Rb3Cl2Br (P-6m2)

The formula and the starting structure were drawn at random, so another structure may well be more stable.

Method
The geometry is from PBE (VASP, 450 eV cutoff) under symmetry constraints. Single-point runs followed with G0W0@LDA (ABINIT) and r2SCAN (Quantum ESPRESSO). Values from the machine-learned potential PET-MAD-S 1.6 follow a separate relaxation.

The G0W0@LDA gap is rough, as its k-mesh is coarse. The formation energy's elemental references include the Br2 molecule.

Properties
Property | Method and value
Band gap (eV) | PBE gives 4.23, G0W0@LDA gives 6.80, r2SCAN gives 4.70
Formation energy (eV/atom) | PBE gives −1.892, PET-MAD-S 1.6 gives −2.159
Volume per atom (Å³) | PBE gives 39.36, PET-MAD-S 1.6 gives 37.66
Mean static permittivity | PBE gives 5.9
Bulk modulus (GPa) | PBE gives 13, PET-MAD-S 1.6 gives 15
Harmonic-mean electron mass (m_e) | PBE gives 0.423, r2SCAN gives 0.424
Mean electronic permittivity | PBE gives 2.35
Shear modulus (GPa) | PBE gives 6, PET-MAD-S 1.6 gives 3
Highest TO phonon at Γ (cm⁻¹) | PBE gives 149, PET-MAD-S 1.6 gives 162

In PBE the gap is direct; the valence edge is mainly Br p.

Stability
At 0 K, PBE finds no imaginary vibration at the zone centre.

Structure
{"space_group": "P-6m2 (No. 187)", "abc_angstrom": [4.668, 4.668, 12.516], "angles": [90, 90, 120], "sites": [["Cl", "2h", 0.3333, 0.6667, 0.3354], ["Br", "1a", 0, 0, 0], ["Rb", "2i", 0.6667, 0.3333, 0.1741], ["Rb", "1f", 0.6667, 0.3333, 0.5]]}

Computing times, on virtual CPUs of a shared server
Method | k-points | One run
PBE (VASP) | 6×6×2 | not given
r2SCAN (Quantum ESPRESSO) | 6×6×2 | 4.4 min on 1 CPU
HSE06@PBE (GPAW) | 3×3×1 | not given
G0W0@LDA (ABINIT) | 3×3×1 | not given
PET-MAD-S 1.6 | n/a | under 1 s on 1 CPU
One run is the wall time to compute the 6-atom cell from scratch, at fixed geometry with those k-points, plus any analysis of its bands, orbitals and charges, which differs between methods.